Relaxed point defects in S3WB (R3m)

Each is one defect in a periodic cell, named by the atoms that it adds and removes. Nearby atoms may have rearranged, and its site needn't be the most stable one. Unless it was free, the lattice is the bulk crystal's, which may come from another functional.

S in place of one W atom (B24S73W23, charge -1, atomic moments summing to 0.8 μB), loosely relaxed in r2SCAN+rVV10:
120
Lattice="9.3862 5.4191 0 9.3862 -5.4191 0 4.6931 -0.9032 -19.2808" pbc="T T T"
S 14.055 -6.301 -19.205
S 12.484 -3.611 -19.175
S 15.617 -3.599 -19.194
S 7.754 -0.892 -19.2
S 11.014 -0.89 -19.201
S 14.096 -0.883 -19.203
S 17.205 -0.926 -19.185
S 20.332 -0.925 -19.185
S 9.383 1.799 -19.192
S 12.535 1.822 -19.195
S 15.666 1.809 -19.176
S 18.768 1.755 -19.183
W 10.92 -4.536 -17.608
W 14.059 -4.506 -17.609
W 6.195 -1.803 -17.61
W 12.569 -1.805 -17.609
W 15.635 -1.8 -17.61
W 18.768 -1.82 -17.609
S 9.388 -1.071 -17.612
W 7.763 0.926 -17.61
W 11.003 0.927 -17.61
W 14.091 0.914 -17.61
W 17.229 0.881 -17.609
W 12.516 3.619 -17.61
S 9.381 -3.665 -16.03
S 12.485 -3.61 -16.043
S 15.616 -3.599 -16.027
S 4.668 -0.882 -16.016
S 7.753 -0.891 -16.022
S 11.013 -0.89 -16.021
S 14.096 -0.883 -16.018
S 17.204 -0.926 -16.034
S 20.331 -0.926 -16.034
S 9.382 1.798 -16.028
S 12.533 1.822 -16.025
S 15.665 1.809 -16.044
S 10.951 -4.52 -12.942
S 14.081 -4.518 -12.939
S 6.258 -1.809 -12.94
S 9.386 -1.81 -12.942
S 12.515 -1.81 -12.94
S 15.644 -1.81 -12.939
S 18.773 -1.81 -12.94
S 7.823 0.9 -12.938
S 10.95 0.9 -12.938
S 14.079 0.901 -12.939
S 17.207 0.899 -12.943
S 12.515 3.61 -12.939
W 12.516 -5.423 -11.362
W 7.824 -2.717 -11.364
W 10.95 -2.716 -11.364
W 14.08 -2.715 -11.361
W 17.209 -2.715 -11.361
W 6.26 -0.006 -11.361
W 9.388 -0.008 -11.361
W 12.515 -0.007 -11.362
W 15.644 -0.006 -11.361
W 18.773 -0.004 -11.364
W 10.952 2.704 -11.361
W 14.081 2.704 -11.361
S 10.951 -4.519 -9.783
S 14.081 -4.519 -9.781
S 6.26 -1.81 -9.783
S 9.387 -1.812 -9.783
S 12.514 -1.811 -9.782
S 15.644 -1.81 -9.78
S 18.774 -1.808 -9.782
S 7.824 0.899 -9.781
S 10.951 0.899 -9.781
S 14.079 0.9 -9.781
S 17.209 0.9 -9.782
S 12.516 3.61 -9.781
S 7.823 -2.708 -6.481
S 10.952 -2.708 -6.481
S 14.081 -2.708 -6.483
S 3.131 0 -6.48
S 6.259 0 -6.48
S 9.388 0.001 -6.482
S 12.518 0.002 -6.48
S 15.645 0.002 -6.48
S 18.774 0.001 -6.482
S 7.824 2.711 -6.481
S 10.953 2.711 -6.481
S 14.081 2.71 -6.478
B 10.953 -4.517 -5.661
B 6.26 -1.808 -5.657
B 9.388 -1.807 -5.661
B 12.517 -1.807 -5.661
B 15.645 -1.807 -5.661
B 4.695 0.902 -5.661
B 7.824 0.902 -5.661
B 10.953 0.902 -5.661
B 14.081 0.902 -5.656
B 17.21 0.902 -5.661
B 9.389 3.612 -5.661
B 12.517 3.611 -5.657
B 10.952 -4.517 -3.966
B 6.258 -1.809 -3.961
B 9.388 -1.807 -3.966
B 12.517 -1.807 -3.966
B 15.644 -1.807 -3.966
B 4.695 0.9 -3.966
B 7.824 0.902 -3.966
B 10.954 0.904 -3.966
B 14.081 0.904 -3.959
B 17.208 0.904 -3.966
B 9.388 3.612 -3.966
B 12.518 3.61 -3.961
S 9.388 -3.615 -3.148
S 12.517 -3.616 -3.149
S 4.695 -0.906 -3.144
S 7.824 -0.906 -3.146
S 10.953 -0.906 -3.149
S 14.081 -0.908 -3.146
S 17.21 -0.906 -3.149
S 6.26 1.803 -3.149
S 9.388 1.804 -3.148
S 12.515 1.802 -3.141
S 15.647 1.802 -3.141
S 10.952 4.513 -3.146

S in place of one B atom (B23S73W24, charge +1), loosely relaxed in r2SCAN+rVV10:
120
Lattice="9.3862 5.4191 0 9.3862 -5.4191 0 4.6931 -0.9032 -19.2808" pbc="T T T"
S 9.399 -3.594 -19.186
S 12.53 -3.597 -19.195
S 15.658 -3.598 -19.194
S 4.709 -0.898 -19.178
S 7.835 -0.888 -19.187
S 10.958 -0.881 -19.181
S 14.093 -0.889 -19.197
S 17.229 -0.881 -19.178
S 20.351 -0.887 -19.185
S 9.4 1.826 -19.185
S 12.528 1.823 -19.187
S 15.659 1.82 -19.187
W 10.963 -4.498 -17.611
W 14.093 -4.504 -17.612
W 6.274 -1.795 -17.606
W 9.402 -1.79 -17.607
W 12.527 -1.793 -17.613
W 15.656 -1.795 -17.613
W 18.787 -1.79 -17.605
W 7.837 0.917 -17.611
W 10.965 0.922 -17.607
W 14.092 0.915 -17.613
W 17.222 0.919 -17.605
W 12.526 3.628 -17.606
S 9.4 -3.596 -16.029
S 12.53 -3.596 -16.037
S 15.655 -3.598 -16.036
S 4.707 -0.887 -16.03
S 7.834 -0.886 -16.029
S 10.966 -0.886 -16.031
S 14.092 -0.889 -16.037
S 17.218 -0.887 -16.031
S 20.35 -0.884 -16.029
S 9.397 1.823 -16.029
S 12.53 1.822 -16.029
S 15.654 1.82 -16.03
S 10.948 -4.522 -12.909
S 14.078 -4.52 -12.908
S 6.255 -1.811 -12.909
S 9.383 -1.812 -12.91
S 12.512 -1.811 -12.909
S 15.641 -1.811 -12.908
S 18.769 -1.811 -12.908
S 7.82 0.898 -12.908
S 10.948 0.9 -12.909
S 14.074 0.899 -12.909
S 17.204 0.896 -12.91
S 12.512 3.608 -12.908
W 12.514 -5.424 -11.331
W 7.821 -2.72 -11.334
W 10.947 -2.717 -11.334
W 14.075 -2.716 -11.331
W 17.205 -2.718 -11.331
W 6.257 -0.009 -11.331
W 9.385 -0.01 -11.334
W 12.51 -0.008 -11.332
W 15.638 -0.007 -11.331
W 18.77 -0.005 -11.332
W 10.948 2.703 -11.331
W 14.078 2.703 -11.331
S 10.947 -4.519 -9.753
S 14.078 -4.521 -9.754
S 6.257 -1.813 -9.753
S 9.383 -1.813 -9.753
S 12.508 -1.812 -9.753
S 15.641 -1.812 -9.753
S 18.77 -1.811 -9.754
S 7.822 0.896 -9.753
S 10.945 0.897 -9.752
S 14.074 0.897 -9.754
S 17.205 0.899 -9.753
S 12.512 3.608 -9.754
S 14.075 2.704 -6.551
S 14.054 -2.711 -6.543
S 3.103 0.007 -6.537
S 6.233 0.002 -6.53
S 12.517 -0.002 -6.521
S 15.647 0.002 -6.535
S 18.764 -0.02 -6.516
S 7.816 2.695 -6.54
S 10.938 2.69 -6.53
S 7.82 -2.71 -6.425
S 10.918 -2.702 -6.397
S 9.376 -0.015 -6.421
B 10.93 -4.563 -5.669
B 6.205 -1.794 -5.697
B 9.357 -1.804 -5.655
B 12.541 -1.787 -5.675
B 15.634 -1.816 -5.735
B 4.665 0.905 -5.709
B 7.774 0.914 -5.689
B 10.983 0.905 -5.673
B 14.088 0.903 -5.706
B 17.208 0.855 -5.676
B 9.378 3.585 -5.7
B 12.507 3.606 -5.735
B 10.948 -4.616 -3.977
B 6.138 -1.785 -4.009
B 12.608 -1.775 -3.985
B 15.639 -1.819 -4.044
B 17.198 0.798 -3.981
B 4.651 0.916 -4.011
B 11.038 0.942 -3.977
B 14.103 0.913 -4.007
B 7.729 0.96 -3.998
B 9.38 3.572 -4
B 12.512 3.604 -4.044
S 9.338 -1.771 -3.687
S 12.5 -3.617 -3.175
S 17.177 -0.986 -3.19
S 4.61 -0.901 -3.194
S 14.157 -0.904 -3.188
S 9.378 1.767 -3.174
S 15.649 1.806 -3.179
S 6.197 1.855 -3.195
S 12.569 1.864 -3.194
S 10.971 4.434 -3.186
S 7.44 -0.726 -3.085
S 9.381 -4.046 -3.021
S 11.353 -0.707 -3.026

S in place of one B atom (B23S73W24, charge -1), loosely relaxed in r2SCAN+rVV10:
120
Lattice="9.3862 5.4191 0 9.3862 -5.4191 0 4.6931 -0.9032 -19.2808" pbc="T T T"
S 12.516 -3.625 -19.192
S 15.644 -3.625 -19.191
S 7.824 -0.918 -19.193
S 10.955 -0.915 -19.194
S 14.079 -0.915 -19.194
S 17.211 -0.913 -19.186
S 20.34 -0.915 -19.19
S 9.39 1.797 -19.191
S 12.518 1.796 -19.194
S 15.646 1.792 -19.191
S 18.773 1.794 -19.193
S 14.081 4.499 -19.185
W 10.95 -4.528 -17.612
W 14.079 -4.531 -17.613
W 6.26 -1.821 -17.611
W 9.39 -1.818 -17.613
W 12.515 -1.821 -17.613
W 15.643 -1.819 -17.613
W 18.774 -1.816 -17.611
W 7.824 0.889 -17.614
W 10.952 0.891 -17.614
W 14.081 0.89 -17.614
W 17.211 0.89 -17.61
W 12.516 3.599 -17.61
S 9.387 -3.623 -16.033
S 12.516 -3.624 -16.036
S 15.644 -3.625 -16.036
S 4.695 -0.915 -16.033
S 7.824 -0.914 -16.034
S 10.952 -0.914 -16.034
S 14.078 -0.915 -16.035
S 17.207 -0.915 -16.034
S 20.338 -0.914 -16.032
S 9.386 1.795 -16.036
S 12.515 1.794 -16.033
S 15.644 1.794 -16.034
S 10.945 -4.521 -12.9
S 14.073 -4.521 -12.907
S 6.257 -1.818 -12.901
S 9.38 -1.814 -12.892
S 12.508 -1.813 -12.899
S 15.638 -1.814 -12.902
S 18.769 -1.816 -12.901
S 7.822 0.895 -12.901
S 10.946 0.894 -12.898
S 14.077 0.895 -12.903
S 17.205 0.896 -12.899
S 12.512 3.605 -12.902
W 12.511 -5.426 -11.326
W 7.818 -2.723 -11.314
W 10.947 -2.719 -11.319
W 14.073 -2.722 -11.325
W 17.201 -2.72 -11.323
W 6.25 -0.008 -11.333
W 9.384 -0.009 -11.315
W 12.516 -0.008 -11.325
W 15.639 -0.012 -11.324
W 18.771 -0.013 -11.325
W 10.949 2.701 -11.323
W 14.075 2.698 -11.325
S 6.247 -1.805 -9.753
S 7.807 0.896 -9.751
S 10.948 -4.524 -9.741
S 14.075 -4.523 -9.745
S 9.382 -1.815 -9.731
S 12.513 -1.813 -9.742
S 15.637 -1.815 -9.744
S 18.768 -1.818 -9.74
S 10.958 0.898 -9.747
S 14.079 0.898 -9.739
S 17.207 0.884 -9.747
S 12.512 3.608 -9.745
S 7.332 -2.986 -6.902
S 9.377 0.518 -6.895
S 15.58 -0.072 -6.453
S 6.25 -0.013 -6.531
S 12.487 -0.046 -6.476
S 18.789 0.029 -6.478
S 13.948 2.705 -6.467
S 7.748 2.799 -6.466
S 10.97 2.777 -6.453
S 11.103 -2.807 -6.383
S 14.095 -2.734 -6.439
S 3.149 -0.021 -6.434
B 6.217 -1.9 -5.801
B 10.872 0.935 -5.755
B 17.131 0.937 -5.754
B 7.875 0.953 -5.8
B 4.722 0.867 -5.664
B 14.04 0.877 -5.678
B 9.374 3.633 -5.679
B 10.992 -4.583 -5.602
B 12.581 -1.827 -5.601
B 15.606 -1.802 -5.621
B 12.477 3.618 -5.621
S 9.498 -1.928 -5.521
B 6.292 -1.873 -4.085
B 7.882 0.881 -4.086
B 4.733 0.865 -3.97
B 10.924 0.882 -4.03
B 14.072 0.877 -3.98
B 17.204 0.917 -4.026
B 9.391 3.608 -3.981
B 10.978 -4.573 -3.898
B 12.566 -1.823 -3.899
B 15.647 -1.83 -3.941
B 12.524 3.596 -3.94
B 9.531 -1.908 -3.711
S 4.756 -0.95 -3.18
S 7.863 -0.946 -3.235
S 17.216 -0.902 -3.18
S 6.313 1.749 -3.182
S 9.385 1.781 -3.188
S 12.502 1.773 -3.177
S 15.65 1.794 -3.187
S 12.56 -3.656 -3.112
S 14.113 -0.918 -3.097
S 10.966 4.468 -3.099
S 9.403 -3.725 -3.019
S 11.038 -0.886 -3.032

S in place of one B atom (B23S73W24, charge -3), loosely relaxed in r2SCAN+rVV10:
120
Lattice="9.3862 5.4191 0 9.3862 -5.4191 0 4.6931 -0.9032 -19.2808" pbc="T T T"
S 9.389 -3.609 -19.201
S 12.506 -3.605 -19.212
S 15.649 -3.609 -19.199
S 4.694 -0.901 -19.182
S 7.825 -0.902 -19.199
S 10.958 -0.909 -19.213
S 14.076 -0.9 -19.202
S 17.203 -0.901 -19.206
S 20.337 -0.898 -19.195
S 9.389 1.81 -19.195
S 12.513 1.811 -19.197
S 15.646 1.801 -19.2
W 10.957 -4.511 -17.616
W 14.07 -4.496 -17.617
W 6.268 -1.816 -17.616
W 9.398 -1.801 -17.617
W 12.506 -1.817 -17.615
W 15.647 -1.805 -17.616
W 18.762 -1.794 -17.616
W 7.823 0.899 -17.619
W 10.957 0.885 -17.618
W 14.077 0.906 -17.618
W 17.207 0.891 -17.616
W 12.509 3.612 -17.613
S 9.39 -3.607 -16.032
S 12.508 -3.609 -16.023
S 15.649 -3.61 -16.036
S 4.695 -0.898 -16.043
S 7.825 -0.901 -16.038
S 10.954 -0.909 -16.022
S 14.079 -0.899 -16.033
S 17.202 -0.902 -16.025
S 20.336 -0.899 -16.036
S 9.387 1.809 -16.041
S 12.513 1.805 -16.038
S 15.646 1.8 -16.034
S 10.95 -4.508 -12.899
S 14.072 -4.508 -12.902
S 6.258 -1.807 -12.893
S 9.383 -1.804 -12.889
S 12.507 -1.808 -12.902
S 15.641 -1.804 -12.899
S 18.768 -1.803 -12.895
S 7.822 0.902 -12.894
S 10.95 0.903 -12.891
S 14.077 0.905 -12.899
S 17.203 0.905 -12.9
S 12.511 3.616 -12.893
W 12.512 -5.414 -11.317
W 7.82 -2.721 -11.307
W 10.953 -2.71 -11.309
W 14.069 -2.709 -11.315
W 17.206 -2.714 -11.318
W 6.25 0.005 -11.324
W 9.388 0 -11.308
W 12.519 -0.012 -11.319
W 15.64 0 -11.318
W 18.77 0.005 -11.32
W 10.948 2.71 -11.313
W 14.077 2.706 -11.317
S 10.953 -4.516 -9.728
S 14.072 -4.51 -9.728
S 6.25 -1.798 -9.74
S 9.383 -1.806 -9.725
S 12.515 -1.81 -9.723
S 15.642 -1.805 -9.739
S 18.768 -1.805 -9.732
S 7.812 0.905 -9.74
S 10.961 0.906 -9.737
S 14.082 0.906 -9.729
S 17.204 0.894 -9.732
S 12.513 3.617 -9.738
S 7.359 -2.952 -6.873
S 9.382 0.48 -6.863
S 11.29 -2.877 -6.707
S 14.15 -2.71 -6.452
S 15.595 -0.057 -6.452
S 6.27 -0.009 -6.519
S 12.493 -0.019 -6.502
S 18.78 0.044 -6.502
S 13.973 2.717 -6.461
S 7.775 2.793 -6.459
S 10.979 2.785 -6.457
S 3.165 -0.039 -6.446
B 6.233 -1.875 -5.768
B 7.884 0.941 -5.769
B 10.88 0.934 -5.758
B 11.006 -4.497 -5.697
B 12.547 -1.852 -5.704
B 4.727 0.884 -5.686
B 14.043 0.886 -5.691
B 17.146 0.952 -5.748
B 9.384 3.653 -5.693
B 15.638 -1.797 -5.627
B 12.497 3.624 -5.63
S 9.379 -1.93 -5.427
B 10.955 -4.504 -3.974
B 6.285 -1.835 -4.043
B 12.516 -1.818 -3.985
B 15.647 -1.809 -3.953
B 4.718 0.889 -3.989
B 7.862 0.887 -4.045
B 10.921 0.886 -4.031
B 14.065 0.893 -3.994
B 17.214 0.939 -4.018
B 9.388 3.631 -3.995
B 12.516 3.613 -3.955
B 9.429 -1.853 -3.688
S 12.535 -3.623 -3.16
S 4.719 -0.922 -3.18
S 14.083 -0.913 -3.154
S 17.21 -0.89 -3.178
S 6.289 1.784 -3.182
S 9.387 1.803 -3.19
S 12.497 1.791 -3.185
S 15.642 1.804 -3.185
S 10.958 4.515 -3.154
S 7.785 -0.889 -3.105
S 11.03 -0.87 -3.05
S 9.394 -3.721 -3.004
